Relaxed structures from a DFT study of Gd on Si's site in SiC (P63mc)

They can include metastable forms and reference structures, such as a clean host or a free molecule. Learned potentials proposed many of the starting structures, and made any amorphous part.

A periodic cell (C92GdSi91, charge +1, atomic moments summing to 1.4 μB), relaxed in r2SCAN:
184
Lattice="1.5389 7.9964 10.0772 10.7724 7.9964 0 -9.2335 10.6619 0" pbc="T T T"
Si -1.585 2.743 0.021
Si 1.58 2.753 0.027
Si -0.001 5.341 0.011
Si 6.152 5.33 0.007
Si -3.088 5.361 0.011
Si 3.087 5.362 0.015
Si -4.613 7.998 0.009
Si -1.537 7.994 0.012
Si 1.527 7.997 0.011
Si 4.583 7.998 0.015
Si 7.609 7.996 0.021
Si -3.049 10.648 0.014
Si -6.06 10.657 0.027
Si 0.007 10.655 0.009
Si 3.074 10.657 0.011
Si 6.146 10.666 0.009
Si -4.602 13.336 0.01
Si -1.555 13.301 0.012
Si 1.541 13.309 0.007
Si 4.636 13.303 0.012
Si -0.046 15.917 0.024
Si 3.123 15.915 0.023
C 1.54 2.671 1.901
C -0.002 5.333 1.9
C 3.08 5.338 1.901
C -4.62 7.998 1.894
C -1.539 7.994 1.901
C 1.536 7.996 1.9
C 4.61 7.994 1.901
C 7.691 7.994 1.898
C -6.151 10.661 1.902
C -3.073 10.656 1.898
C 0.004 10.66 1.898
C 3.075 10.659 1.899
C 6.155 10.658 1.894
C 9.231 10.666 1.899
C -4.615 13.325 1.895
C -1.542 13.322 1.896
C 1.54 13.329 1.892
C 4.621 13.323 1.896
C 7.69 13.331 1.896
C -3.076 15.992 1.891
C -0.003 15.989 1.9
C 3.081 15.991 1.9
C 1.539 18.659 2.083
Si -1.545 4.448 2.528
Si 1.54 4.45 2.532
Si -3.082 7.108 2.525
Si 0.001 7.111 2.532
Si 3.071 7.112 2.536
Si 6.152 7.104 2.527
Si -4.611 9.771 2.536
Si -1.534 9.771 2.527
Si 1.538 9.77 2.532
Si 4.615 9.773 2.525
Si 7.692 9.773 2.529
Si -6.153 12.44 2.532
Si -3.076 12.434 2.529
Si 0.002 12.439 2.521
Si 3.078 12.439 2.521
Si 6.155 12.435 2.528
Si -4.613 15.102 2.522
Si -1.541 15.099 2.531
Si 1.539 15.103 2.53
Si 4.62 15.1 2.531
Si 10.771 9.771 2.56
Si 0.004 17.771 2.559
Si 3.074 17.771 2.561
C 1.54 4.446 4.421
C 0.002 7.11 4.434
C 3.073 7.111 4.436
C -4.612 9.773 4.426
C -1.538 9.772 4.418
C 1.539 9.769 4.434
C 4.617 9.774 4.417
C 7.695 9.769 4.422
C -6.157 12.437 4.425
C -3.076 12.435 4.421
C 0.002 12.447 4.412
C 3.077 12.447 4.412
C 6.153 12.435 4.421
C 9.223 12.439 4.417
C -4.609 15.099 4.411
C -1.539 15.101 4.421
C 1.539 15.109 4.423
C 4.617 15.102 4.421
C 7.686 15.101 4.415
C -3.075 17.764 4.415
C -0.015 17.759 4.448
C 3.096 17.761 4.45
C 1.539 20.456 4.449
Si -0.01 5.323 5.028
Si -1.552 7.993 5.027
Si 4.628 7.993 5.026
Si -3.076 10.661 5.045
Si -0.003 10.674 5.026
Si 3.081 10.675 5.024
Si 6.157 10.659 5.044
Si -4.614 13.323 5.042
Si -1.539 13.328 5.042
Si 1.539 13.334 5.043
Si 4.617 13.33 5.042
Si 7.687 13.326 5.044
Si -6.144 15.984 5.027
Si -3.075 15.989 5.043
Si 6.151 15.992 5.045
Si 1.54 18.658 5.041
Si 1.538 7.996 5.068
Si 9.229 10.664 5.052
Si -0.004 15.99 5.056
Si 3.082 15.991 5.055
Si -1.54 18.654 5.052
Si 4.622 18.656 5.057
Si 3.079 21.328 5.054
C -3.074 10.66 6.935
C -0.004 10.691 6.907
C 3.084 10.694 6.906
C 6.155 10.662 6.935
C -4.609 13.32 6.93
C -1.54 13.335 6.929
C 1.541 13.331 6.933
C 4.619 13.336 6.93
C 7.69 13.326 6.934
C 10.75 13.307 6.908
C -6.132 15.974 6.907
C -3.075 15.993 6.932
C 0.001 15.988 6.942
C 3.074 15.989 6.941
C 6.146 15.995 6.932
C 9.207 15.982 6.908
C -4.588 18.651 6.906
C -1.534 18.655 6.936
C 1.543 18.657 6.936
C 4.621 18.659 6.943
C -0.009 21.317 6.937
C 3.083 21.324 6.941
C 1.54 7.997 7.033
Si -0.082 8.932 7.513
Si 3.159 8.933 7.5
Si -7.694 16.786 7.509
Si 7.694 11.549 7.566
Si -1.548 11.568 7.56
Si 1.539 11.559 7.553
Si 4.628 11.569 7.558
Si -3.078 14.218 7.561
Si 0 14.216 7.566
Si 3.079 14.218 7.567
Si 6.154 14.223 7.562
Si 9.227 14.212 7.553
Si -4.61 16.88 7.551
Si -1.536 16.879 7.565
Si 1.537 16.882 7.567
Si 4.608 16.881 7.567
Si 7.676 16.882 7.56
Si -3.057 19.548 7.56
Si 0.005 19.539 7.564
Si 3.079 19.543 7.566
Si 6.159 19.543 7.566
Si 1.531 22.192 7.56
Si 4.629 22.194 7.56
C 3.439 9.095 9.338
C 10.434 17.077 9.346
C 3.078 24.481 9.344
C 1.538 11.547 9.455
C -1.574 11.602 9.455
C 4.652 11.599 9.455
C -3.085 14.227 9.457
C 0.001 14.217 9.462
C 3.078 14.217 9.463
C 6.161 14.228 9.459
C 9.24 14.219 9.453
C -4.623 16.888 9.453
C -1.537 16.875 9.462
C 1.533 16.879 9.463
C 4.597 16.88 9.462
C 7.635 16.886 9.456
C 0.01 19.532 9.46
C 3.08 19.537 9.461
C 6.154 19.535 9.46
C -3.018 19.554 9.456
C -1.533 22.215 9.46
C 1.518 22.158 9.454
C 4.643 22.158 9.454
Gd 1.55 8.003 9.874

A periodic cell (C92GdSi91, atomic moments summing to 0.7 μB), relaxed in r2SCAN:
184
Lattice="1.5389 7.9964 10.0772 10.7724 7.9964 0 -9.2335 10.6619 0" pbc="T T T"
Si -1.588 2.747 0.002
Si 0.001 5.336 0.004
Si 6.158 5.335 0.001
Si -3.092 5.368 0.007
Si 3.089 5.351 0.008
Si -4.62 8.006 0.003
Si -1.54 7.996 0.007
Si 1.527 7.996 0.007
Si 4.584 7.998 0.011
Si 7.614 8.018 0.005
Si -6.117 10.686 -0.001
Si -3.063 10.655 0.008
Si 0.005 10.655 0.006
Si 3.075 10.655 0.007
Si 6.149 10.669 0.003
Si -4.613 13.334 0.003
Si -1.558 13.298 0.008
Si 1.545 13.304 0.002
Si 4.639 13.299 0.009
Si -0.038 15.903 0.012
Si 3.133 15.904 0.009
C 1.539 2.671 1.893
C -0.002 5.334 1.894
C 3.081 5.339 1.896
C -4.621 8 1.891
C -1.541 7.995 1.897
C 1.535 7.997 1.897
C 4.61 7.996 1.898
C 7.696 7.997 1.891
C -6.154 10.663 1.894
C -3.074 10.658 1.895
C 0.003 10.66 1.895
C 3.076 10.66 1.896
C 6.156 10.66 1.892
C 9.231 10.668 1.891
C -4.617 13.326 1.891
C -1.543 13.322 1.892
C 1.54 13.328 1.888
C 4.622 13.324 1.895
C 7.689 13.335 1.893
C -3.073 15.994 1.887
C 0.002 15.992 1.893
C 3.081 15.992 1.893
C 1.54 18.661 2.126
Si -1.544 4.447 2.522
Si 1.541 4.444 2.521
Si -3.084 7.111 2.522
Si 0 7.11 2.527
Si 3.072 7.112 2.533
Si 6.154 7.107 2.523
Si -4.618 9.777 2.526
Si -1.538 9.773 2.523
Si 1.539 9.769 2.53
Si 4.616 9.774 2.524
Si 7.696 9.775 2.524
Si -6.159 12.439 2.524
Si -3.08 12.434 2.524
Si 0.001 12.44 2.517
Si 3.079 12.439 2.52
Si 6.157 12.436 2.526
Si -4.614 15.103 2.515
Si -1.54 15.101 2.524
Si 1.543 15.104 2.525
Si 4.619 15.102 2.527
Si 10.775 9.777 2.557
Si 0.003 17.772 2.569
Si 3.08 17.776 2.56
C 1.539 4.445 4.414
C -0.001 7.109 4.426
C 3.071 7.111 4.432
C -4.613 9.774 4.421
C -1.538 9.773 4.414
C 1.538 9.769 4.43
C 4.616 9.774 4.416
C 7.693 9.769 4.419
C -6.158 12.437 4.423
C -3.077 12.435 4.417
C 0.001 12.448 4.406
C 3.076 12.445 4.411
C 6.153 12.435 4.42
C 9.221 12.438 4.412
C -4.609 15.099 4.405
C -1.54 15.101 4.416
C 1.539 15.11 4.42
C 4.617 15.102 4.419
C 7.685 15.102 4.411
C -3.079 17.766 4.412
C -0.022 17.757 4.454
C 3.098 17.758 4.452
C 1.537 20.461 4.451
Si -0.011 5.323 5.022
Si -1.552 7.993 5.026
Si 4.622 7.995 5.034
Si -3.076 10.66 5.042
Si -0.002 10.675 5.023
Si 3.078 10.671 5.034
Si 6.154 10.659 5.045
Si -4.616 13.323 5.037
Si -1.54 13.328 5.038
Si 1.539 13.334 5.04
Si 4.616 13.328 5.042
Si 7.687 13.327 5.041
Si -6.145 15.984 5.021
Si -3.076 15.991 5.038
Si 6.151 15.994 5.042
Si 1.539 18.659 5.035
Si 1.534 7.994 5.073
Si 9.228 10.664 5.051
Si -0.005 15.989 5.055
Si 3.082 15.991 5.054
Si -1.546 18.654 5.054
Si 4.622 18.656 5.054
Si 3.078 21.33 5.05
C -3.074 10.661 6.932
C -0.005 10.694 6.897
C 3.078 10.682 6.909
C 6.152 10.662 6.934
C -4.608 13.319 6.925
C -1.541 13.336 6.925
C 1.539 13.332 6.929
C 4.617 13.333 6.929
C 7.689 13.326 6.931
C 10.748 13.302 6.901
C -6.129 15.969 6.897
C -3.076 15.993 6.926
C -0.001 15.988 6.939
C 3.073 15.989 6.939
C 6.145 15.996 6.928
C 9.206 15.984 6.902
C -4.602 18.654 6.91
C -1.541 18.656 6.937
C 1.54 18.657 6.933
C 4.621 18.659 6.94
C -0.012 21.316 6.935
C 3.082 21.323 6.938
C 1.529 7.989 7.016
Si -0.078 8.936 7.516
Si 9.23 14.214 7.546
Si -7.691 16.786 7.497
Si 3.138 8.923 7.556
Si 7.69 11.549 7.564
Si -1.545 11.568 7.561
Si 1.539 11.556 7.553
Si 4.618 11.561 7.565
Si -3.079 14.22 7.559
Si -0.001 14.216 7.565
Si 3.078 14.217 7.565
Si 6.152 14.222 7.56
Si -4.614 16.884 7.55
Si -1.539 16.88 7.564
Si 1.536 16.882 7.564
Si 4.607 16.881 7.564
Si 7.678 16.881 7.558
Si -3.071 19.546 7.569
Si 0 19.538 7.562
Si 3.078 19.542 7.563
Si 6.16 19.542 7.564
Si 1.529 22.19 7.556
Si 4.63 22.193 7.559
C 10.437 17.104 9.331
C 3.098 24.428 9.317
C 3.306 9.024 9.37
C 9.253 14.227 9.447
C -4.622 16.889 9.449
C -1.579 11.618 9.456
C 1.537 11.554 9.451
C 4.639 11.597 9.459
C -3.086 14.233 9.455
C 0.001 14.221 9.459
C 3.08 14.219 9.46
C 6.163 14.23 9.456
C -1.538 16.878 9.458
C 1.533 16.88 9.46
C 4.596 16.879 9.458
C 7.631 16.888 9.454
C -3.03 19.548 9.461
C 0.007 19.53 9.458
C 3.08 19.533 9.457
C 6.155 19.533 9.457
C 1.516 22.148 9.45
C 4.651 22.143 9.453
C -1.534 22.217 9.457
Gd 12.213 15.911 9.929
Si 3.112 10.693 10.075

A periodic cell (C48GdSi47, atomic moments summing to 0.7 μB), relaxed in r2SCAN:
96
Lattice="0 0 10.0772 9.2335 5.3309 0 0 10.6619 0" pbc="T T T"
Gd 9.192 5.365 0.08
C 1.542 2.663 1.88
C 0.001 5.328 1.877
C 3.079 5.331 1.881
C 6.164 5.33 1.874
C 1.541 7.996 1.882
C 4.617 7.997 1.877
C 7.699 7.989 1.873
C 3.079 10.663 1.883
C 6.158 10.661 1.882
C 4.621 13.328 1.877
C 7.698 13.325 1.881
C 0.011 10.652 2.364
Si 1.54 4.449 2.512
Si 4.611 4.439 2.509
Si 0.003 7.103 2.515
Si 3.083 7.102 2.512
Si 6.151 7.108 2.51
Si 4.625 9.771 2.512
Si 7.694 9.778 2.509
Si 3.084 12.44 2.516
Si 6.152 12.434 2.512
Si 0.005 1.84 2.597
Si 1.6 9.737 2.598
Si 7.642 15.066 2.597
C 3.077 1.776 4.41
C 1.539 4.45 4.401
C 4.611 4.438 4.397
C 0.002 7.11 4.41
C 3.085 7.104 4.402
C 6.158 7.107 4.404
C 4.624 9.77 4.401
C 7.695 9.782 4.397
C 6.15 12.436 4.402
C 0.002 1.798 4.476
C 1.564 9.76 4.48
C 7.677 15.092 4.475
Si 1.553 2.686 5.047
Si 4.617 2.666 5.034
Si 0.001 5.333 5.034
Si 3.079 5.332 5.029
Si 6.132 5.33 5.039
Si 1.552 7.977 5.049
Si 4.619 7.996 5.034
Si 7.683 8.019 5.039
Si 3.103 10.662 5.049
Si 6.157 10.663 5.029
Si 7.686 13.306 5.047
Si 0.004 10.66 5.089
C 1.547 2.688 6.911
C 4.617 2.667 6.921
C 0 5.332 6.921
C 3.078 5.334 6.912
C 6.131 5.326 6.901
C 1.554 7.982 6.915
C 4.618 7.997 6.92
C 7.688 8.022 6.901
C 3.099 10.659 6.914
C 6.155 10.663 6.912
C 7.681 13.311 6.912
C 9.231 5.334 6.996
Si 1.589 0.919 7.548
Si 0.001 3.554 7.545
Si 6.158 3.556 7.546
Si 7.638 6.255 7.525
Si 0.001 8.83 7.549
Si 3.087 3.565 7.556
Si 1.543 6.211 7.557
Si 4.608 6.223 7.554
Si 3.078 8.887 7.55
Si 6.149 8.895 7.555
Si 7.691 11.54 7.557
Si 4.628 11.555 7.558
C 7.409 6.388 9.317
C 1.785 1.032 9.352
C 0.001 3.541 9.444
C 3.116 3.595 9.45
C 6.169 3.565 9.444
C 1.55 6.175 9.45
C 4.558 6.235 9.448
C 0.002 8.612 9.358
C 3.07 8.892 9.446
C 6.116 8.935 9.449
C 7.681 11.504 9.45
C 4.663 11.57 9.451
Si 1.589 2.7 10.048
Si 6.088 5.353 10.043
Si 7.642 8.047 10.042
Si 7.69 13.273 10.05
Si 4.626 2.674 10.064
Si 3.07 5.335 10.074
Si 1.546 7.948 10.052
Si 4.606 8.005 10.063
Si 3.126 10.683 10.051
Si 6.153 10.671 10.074
Si 9.232 10.651 10.064

A periodic cell (C48GdSi47, charge +1, net moment 2 μB), relaxed in HSE06:
96
Lattice="0 0 10.0772 9.2335 5.3309 0 0 10.6619 0" pbc="T T T"
Si 4.625 2.673 0.006
Si 1.575 2.754 0.028
Si 3.077 5.333 0.02
Si 6.075 5.336 0.018
Si 1.585 7.922 0.021
Si 4.612 7.998 0.005
Si 7.65 8.069 0.018
Si 3.172 10.65 0.029
Si 6.154 10.663 0.02
Si 9.23 10.655 0.005
Si 7.652 13.255 0.021
C 1.537 2.669 1.901
C 4.616 2.667 1.887
C 3.075 5.331 1.897
C 6.151 5.329 1.898
C 1.541 7.996 1.899
C 4.617 7.996 1.887
C 7.694 8.001 1.898
C 3.079 10.66 1.901
C 6.153 10.663 1.897
C 9.232 10.664 1.887
C 7.69 13.327 1.899
C 9.231 5.331 2.077
Si 3.078 1.779 2.523
Si 4.611 4.439 2.526
Si 1.534 4.45 2.528
Si 3.082 7.107 2.527
Si 6.153 7.108 2.523
Si 4.62 9.767 2.528
Si 7.694 9.779 2.526
Si 6.147 12.438 2.527
Si 9.231 12.438 2.524
Si 7.696 4.446 2.559
Si 9.228 7.101 2.558
Si 1.529 9.776 2.559
C 3.073 1.776 4.414
C 4.606 4.436 4.411
C 1.536 4.456 4.412
C 3.088 7.104 4.412
C 6.159 7.106 4.415
C 4.626 9.766 4.412
C 7.695 9.786 4.411
C 6.144 12.435 4.412
C 9.232 12.444 4.415
C 7.674 4.432 4.456
C 9.232 7.129 4.455
C 1.555 9.764 4.455
Si 1.541 2.686 5.026
Si 4.612 2.664 5.036
Si 3.078 5.332 5.034
Si 6.138 5.325 5.032
Si 9.231 5.331 5.042
Si 1.553 7.985 5.03
Si 4.623 7.993 5.038
Si 7.691 8.015 5.031
Si 3.096 10.655 5.026
Si 6.156 10.663 5.034
Si 9.232 10.67 5.037
Si 7.68 13.316 5.032
C 1.546 2.697 6.905
C 4.614 2.665 6.928
C -0.001 5.334 6.928
C 3.078 5.331 6.919
C 6.126 5.323 6.91
C 1.563 7.975 6.908
C 4.619 7.996 6.929
C 7.687 8.028 6.908
C 3.108 10.653 6.905
C 6.154 10.663 6.919
C 7.671 13.306 6.91
C 9.232 5.332 7.022
Si 1.616 0.934 7.477
Si -0.001 3.56 7.549
Si 7.614 6.268 7.506
Si 0.001 8.793 7.498
Si 3.083 8.882 7.549
Si 3.089 3.567 7.552
Si 6.152 3.553 7.55
Si 1.545 6.205 7.555
Si 4.601 6.222 7.557
Si 6.147 8.898 7.557
Si 7.688 11.536 7.555
Si 4.632 11.555 7.552
C 1.913 1.105 9.325
C 7.367 6.417 9.344
C 0.007 8.486 9.338
C 1.552 6.173 9.45
C 4.657 11.567 9.45
C 3.112 3.586 9.45
C 6.169 3.564 9.451
C 4.561 6.23 9.452
C 3.069 8.889 9.45
C 6.121 8.927 9.451
C 9.23 8.874 9.45
C 7.677 11.499 9.451
Gd 0.018 10.666 9.859

A periodic cell (C48GdSi47, net moment 1 μB), relaxed in HSE06:
96
Lattice="0 0 10.0772 9.2335 5.3309 0 0 10.6619 0" pbc="T T T"
Si 1.581 2.682 0.001
Si 0.008 5.31 0.002
Si 3.082 5.313 0.016
Si 6.066 5.353 0.012
Si 1.599 7.905 0.01
Si 4.607 8.01 0.001
Si 7.645 8.084 0.007
Si 3.116 10.688 0.001
Si 6.143 10.671 0.015
Si 7.666 13.232 0.014
Si 4.628 13.332 0.005
C 1.541 2.665 1.898
C 0.004 5.329 1.888
C 3.081 5.327 1.897
C 6.162 5.331 1.898
C 1.546 7.995 1.897
C 4.619 7.997 1.888
C 7.699 8 1.896
C 3.081 10.661 1.898
C 6.157 10.664 1.897
C 4.623 13.329 1.891
C 7.701 13.329 1.899
C 0.004 10.662 2.135
Si 1.54 4.439 2.525
Si 4.615 4.438 2.527
Si 0.007 7.103 2.525
Si 3.086 7.103 2.525
Si 6.157 7.112 2.524
Si 4.617 9.773 2.524
Si 7.696 9.779 2.524
Si 3.079 12.438 2.525
Si 6.153 12.437 2.527
Si 0.005 1.775 2.569
Si 1.542 9.777 2.57
Si 7.7 15.106 2.583
C 1.539 4.448 4.414
C 4.612 4.435 4.413
C 0.003 7.109 4.418
C 3.091 7.1 4.411
C 6.16 7.106 4.417
C 4.624 9.766 4.413
C 7.696 9.785 4.411
C 3.078 12.436 4.421
C 6.149 12.434 4.413
C 0.001 1.798 4.468
C 1.56 9.76 4.468
C 7.674 15.089 4.471
Si 1.544 2.678 5.047
Si 0.002 5.333 5.04
Si 3.079 5.326 5.035
Si 6.139 5.325 5.04
Si 1.558 7.982 5.036
Si 4.623 7.993 5.04
Si 7.694 8.016 5.036
Si 3.094 10.656 5.048
Si 6.155 10.661 5.036
Si 4.615 13.324 5.043
Si 7.684 13.311 5.04
Si 0 10.659 5.063
C 1.547 2.683 6.92
C 0.002 5.328 6.93
C 3.08 5.323 6.919
C 6.125 5.324 6.914
C 1.57 7.966 6.907
C 4.619 7.994 6.93
C 7.687 8.032 6.907
C 3.1 10.656 6.921
C 6.151 10.662 6.92
C 4.619 13.326 6.933
C 7.675 13.298 6.914
C 9.224 15.984 7.021
Si 7.619 6.272 7.508
Si 0.01 8.788 7.5
Si 0.005 3.552 7.557
Si 3.087 3.556 7.568
Si 1.55 6.198 7.56
Si 4.6 6.221 7.56
Si 3.083 8.886 7.557
Si 6.146 8.899 7.562
Si 7.689 11.528 7.558
Si 1.6 11.583 7.559
Si 4.626 11.553 7.568
Si 6.158 14.214 7.552
C 7.34 6.455 9.328
C 0.03 8.438 9.323
C 1.76 11.676 9.378
C 0.004 3.539 9.455
C 3.116 3.578 9.461
C 1.565 6.154 9.453
C 4.557 6.236 9.454
C 3.071 8.893 9.455
C 6.114 8.941 9.455
C 7.683 11.485 9.453
C 4.659 11.57 9.461
C 6.19 14.233 9.455
Gd 9.107 15.908 9.926

A periodic cell (C48GdSi47, charge -1), relaxed in HSE06:
96
Lattice="0 0 10.0772 9.2335 5.3309 0 0 10.6619 0" pbc="T T T"
Si 3.08 5.331 0.008
Si 6.156 10.665 0.009
C 1.54 2.662 1.887
C 4.619 2.669 1.883
C 0.001 5.327 1.883
C 3.078 5.332 1.894
C 6.157 5.336 1.886
C 1.536 7.996 1.885
C 4.614 8 1.882
C 7.696 7.996 1.885
C 3.074 10.662 1.886
C 6.155 10.663 1.894
C 7.695 13.329 1.887
C 0 0.001 2.198
Si 1.538 4.441 2.515
Si 4.618 4.444 2.515
Si 3.077 7.109 2.515
Si 6.155 7.112 2.515
Si 4.615 9.774 2.515
Si 7.694 9.774 2.515
Si 3.079 12.438 2.516
Si 6.153 12.44 2.515
Si 9.231 12.438 2.515
Si -0.001 1.781 2.577
Si 7.689 4.442 2.577
Si 1.54 9.77 2.577
C 3.074 1.774 4.413
C 4.607 4.439 4.405
C 1.54 4.453 4.405
C 3.088 7.103 4.405
C 6.159 7.109 4.412
C 4.625 9.769 4.405
C 7.696 9.787 4.405
C 6.144 12.435 4.405
C 9.232 12.443 4.412
C 0 1.811 4.466
C 7.664 4.427 4.466
C 1.565 9.755 4.466
Si 1.543 2.685 5.043
Si 4.611 2.665 5.035
Si 0.003 5.337 5.036
Si 3.078 5.332 5.034
Si 6.137 5.327 5.041
Si 1.554 7.982 5.042
Si 4.622 7.995 5.035
Si 7.693 8.018 5.042
Si 3.094 10.654 5.041
Si 6.156 10.663 5.032
Si 7.679 13.316 5.041
Si -0.001 0.001 5.055
C 1.549 2.694 6.909
C 4.615 2.664 6.924
C 0.001 5.334 6.925
C 3.079 5.33 6.918
C 6.125 5.327 6.907
C 1.558 7.973 6.907
C 4.618 7.997 6.924
C 7.685 8.028 6.907
C 3.107 10.655 6.907
C 6.155 10.664 6.916
C 7.673 13.305 6.907
C 9.231 5.331 6.987
Si 1.602 0.924 7.534
Si 6.157 3.557 7.55
Si 7.63 6.26 7.532
Si 0 8.811 7.533
Si 0.002 3.554 7.55
Si 3.087 3.562 7.565
Si 1.545 6.208 7.565
Si 4.605 6.223 7.565
Si 3.077 8.885 7.55
Si 6.149 8.896 7.564
Si 7.692 11.54 7.564
Si 4.628 11.553 7.564
C 1.839 1.061 9.329
C 7.392 6.399 9.327
C 0.001 8.536 9.328
C 0.001 3.539 9.446
C 6.175 3.566 9.445
C 3.064 8.893 9.446
C 3.123 3.597 9.458
C 1.56 6.157 9.457
C 4.557 6.236 9.457
C 6.113 8.937 9.456
C 7.678 11.492 9.456
C 4.678 11.568 9.456
Gd 9.228 5.329 10.008
Si 1.593 2.701 10.058
Si 4.634 2.675 10.07
Si -0.001 5.315 10.07
Si 6.096 5.361 10.057
Si 1.545 7.929 10.057
Si 4.602 8.007 10.068
Si 7.639 8.039 10.056
Si 3.137 10.691 10.057
Si 7.689 13.262 10.059

A periodic cell (C48GdSi47, net moment 1 μB), relaxed in HSE06:
96
Lattice="0 0 10.0772 9.2335 5.3309 0 0 10.6619 0" pbc="T T T"
Si 4.635 2.677 0
Si 1.582 2.77 0.017
Si 3.07 5.338 0.012
Si 3.189 10.646 0.017
Si 6.157 10.654 0.012
C 1.53 2.659 1.895
C 4.611 2.664 1.885
C 3.068 5.326 1.893
C 6.146 5.327 1.893
C 1.53 7.992 1.891
C 4.606 7.991 1.885
C 7.687 7.993 1.891
C 3.066 10.657 1.894
C 6.145 10.658 1.893
C 9.223 10.656 1.885
C 7.684 13.323 1.893
C 9.221 5.325 2.146
Si 3.075 1.776 2.52
Si 1.527 4.447 2.522
Si 4.608 4.44 2.52
Si 3.069 7.103 2.52
Si 6.146 7.102 2.52
Si 4.614 9.762 2.522
Si 7.684 9.77 2.52
Si 6.147 12.435 2.52
Si 9.221 12.436 2.52
Si 7.682 4.437 2.567
Si 9.216 7.102 2.575
Si 1.524 9.761 2.575
C 3.07 1.773 4.411
C 4.603 4.435 4.408
C 1.532 4.453 4.407
C 3.08 7.102 4.409
C 6.152 7.104 4.415
C 4.621 9.764 4.407
C 7.69 9.78 4.408
C 6.141 12.433 4.408
C 9.227 12.439 4.415
C 7.667 4.428 4.465
C 9.228 7.132 4.465
C 1.555 9.757 4.464
Si 1.538 2.685 5.028
Si 4.61 2.663 5.033
Si 3.074 5.331 5.032
Si 6.135 5.324 5.041
Si 1.545 7.98 5.042
Si 4.616 7.989 5.037
Si 7.684 8.012 5.042
Si 3.093 10.651 5.028
Si 6.153 10.66 5.031
Si 9.227 10.666 5.037
Si 7.677 13.315 5.041
Si 9.229 5.329 5.056
C 1.547 2.703 6.902
C 4.616 2.665 6.923
C 3.075 5.333 6.917
C 6.127 5.324 6.911
C 1.551 7.974 6.914
C 4.614 7.995 6.927
C 7.681 8.02 6.913
C 3.114 10.651 6.901
C 6.156 10.66 6.916
C 9.23 10.662 6.927
C 7.673 13.308 6.911
C 0.002 0.003 7.011
Si 1.612 0.931 7.458
Si 3.091 3.57 7.548
Si 7.621 6.257 7.544
Si 3.074 8.877 7.548
Si 9.225 8.886 7.548
Si 4.636 11.554 7.548
Si 9.228 14.136 7.545
Si 6.156 3.555 7.554
Si 1.54 6.206 7.562
Si 4.604 6.221 7.563
Si 6.144 8.894 7.562
Si 7.688 11.54 7.563
C 1.98 1.142 9.288
C 3.121 3.589 9.446
C 6.164 3.56 9.45
C 7.421 6.363 9.358
C 3.052 8.886 9.447
C 9.222 8.862 9.447
C 4.666 11.571 9.445
C 9.22 13.911 9.359
C 1.546 6.161 9.456
C 4.557 6.224 9.456
C 6.108 8.923 9.455
C 7.669 11.498 9.456
Gd 0.102 0.062 9.954
Si 6.095 5.346 10.072
Si 1.53 7.927 10.073
Si 4.598 7.992 10.075
Si 7.63 8.027 10.073
Si 9.219 10.65 10.075
Si 7.678 13.27 10.073

A periodic cell (C48GdSi47, charge +1), relaxed in HSE06:
96
Lattice="0 0 10.0772 9.2335 5.3309 0 0 10.6619 0" pbc="T T T"
Si 1.567 2.659 0.011
Si 0.021 5.315 0.008
Si 3.093 5.3 0.024
Si 6.053 5.344 0.043
Si 1.643 7.907 0.036
Si 4.618 8.02 0.008
Si 7.667 8.126 0.034
Si 3.09 10.686 0.011
Si 6.137 10.684 0.023
Si 7.66 13.222 0.042
Si 4.626 13.33 0.013
C 1.545 2.665 1.902
C 0.01 5.332 1.89
C 3.086 5.328 1.899
C 6.162 5.333 1.908
C 1.556 7.994 1.907
C 4.625 8 1.89
C 7.702 8.008 1.906
C 3.083 10.664 1.902
C 6.159 10.667 1.899
C 4.626 13.33 1.894
C 7.703 13.326 1.908
C 0.001 10.66 2.066
Si 1.544 4.437 2.527
Si 4.615 4.435 2.535
Si 0.014 7.102 2.528
Si 3.095 7.103 2.531
Si 6.16 7.118 2.528
Si 4.617 9.776 2.527
Si 7.7 9.786 2.531
Si 3.08 12.437 2.53
Si 6.151 12.437 2.534
Si 0.011 1.766 2.551
Si 1.537 9.785 2.552
Si 7.708 15.11 2.575
C 1.541 4.446 4.415
C 4.613 4.435 4.417
C 0.006 7.11 4.418
C 3.096 7.099 4.414
C 6.163 7.107 4.418
C 4.623 9.769 4.416
C 7.699 9.789 4.414
C 3.079 12.437 4.424
C 6.149 12.435 4.417
C 0.002 1.791 4.458
C 1.555 9.764 4.457
C 7.679 15.092 4.462
Si 1.545 2.674 5.046
Si 0.007 5.333 5.039
Si 3.08 5.325 5.035
Si 6.141 5.326 5.033
Si 1.561 7.986 5.024
Si 4.625 7.997 5.039
Si 7.699 8.016 5.026
Si 3.091 10.658 5.047
Si 6.154 10.662 5.036
Si 4.615 13.323 5.045
Si 7.686 13.312 5.032
Si 0 10.658 5.055
C 1.544 2.676 6.924
C 0.004 5.33 6.929
C 3.079 5.32 6.921
C 6.121 5.325 6.914
C 1.577 7.966 6.902
C 4.62 7.996 6.93
C 7.689 8.04 6.903
C 3.092 10.657 6.925
C 6.149 10.664 6.921
C 4.619 13.326 6.937
C 7.675 13.296 6.914
C 9.215 15.979 7.037
Si 4.595 6.223 7.549
Si 7.606 6.284 7.482
Si 0.014 8.771 7.479
Si 7.689 11.524 7.55
Si 6.157 14.213 7.548
Si 0.01 3.556 7.556
Si 3.084 3.553 7.567
Si 1.553 6.199 7.552
Si 3.088 8.888 7.557
Si 6.146 8.903 7.554
Si 1.595 11.58 7.574
Si 4.622 11.553 7.567
C 7.311 6.506 9.34
C 0.064 8.398 9.338
C 1.574 6.168 9.446
C 4.569 6.244 9.446
C 6.128 8.942 9.448
C 7.693 11.488 9.447
C 1.691 11.636 9.403
C 0.013 3.551 9.455
C 3.108 3.565 9.462
C 3.087 8.894 9.455
C 4.642 11.568 9.461
C 6.206 14.24 9.454
Gd 8.989 15.844 9.847
